Relaxed crystal structures

SrNiO3 (Pm-3m), relaxed in r2SCAN:
{"group": "Pm-3m", "cell": {"a": 3.798}, "sites": [["Sr", "1a", 0, 0, 0], ["Ni", "1b", 0.5, 0.5, 0.5], ["O", "3c", 0, 0.5, 0.5]]}

Ni6O7 (P-1), relaxed in HSE06:
{"group": "P-1", "cell": {"a": 5.024, "b": 5.793, "c": 8.912, "alpha": 89.82, "beta": 83.39, "gamma": 73.15}, "sites": [["Ni", "1a", 0, 0, 0], ["Ni", "1c", 0, 0.5, 0], ["Ni", "2i", 0.1458, 0.2126, 0.7162], ["Ni", "2i", 0.2751, 0.9312, 0.4325], ["Ni", "2i", 0.2883, 0.4285, 0.4277], ["Ni", "2i", 0.4232, 0.1463, 0.148], ["Ni", "2i", 0.4371, 0.6375, 0.1421], ["O", "2i", 0.0069, 0.2239, 0.5113], ["O", "2i", 0.1735, 0.4825, 0.2101], ["O", "2i", 0.17, 0.9299, 0.1983], ["O", "2i", 0.296, 0.187, 0.9262], ["O", "2i", 0.3034, 0.6632, 0.9321], ["O", "2i", 0.4601, 0.3581, 0.6286], ["O", "2i", 0.468, 0.9088, 0.6371]]}

Sr4Ni3O9 (P321), relaxed in r2SCAN:
{"group": "P321", "cell": {"a": 9.444, "c": 7.769}, "sites": [["Sr", "3e", 0.3599, 0, 0], ["Sr", "3f", 0.333, 0, 0.5], ["Sr", "6g", 0.0239, 0.6921, 0.2489], ["Ni", "1a", 0, 0, 0], ["Ni", "2c", 0, 0, 0.3407], ["Ni", "2d", "1/3", "2/3", 0.0967], ["Ni", "2d", "1/3", "2/3", 0.417], ["Ni", "2d", "1/3", "2/3", 0.7466], ["O", "3f", 0.8499, 0, 0.5], ["O", "6g", 0.0135, 0.1646, 0.8008], ["O", "6g", 0.1734, 0.5196, 0.2573], ["O", "6g", 0.1817, 0.6722, 0.5597], ["O", "6g", 0.1838, 0.6833, 0.9581]]}
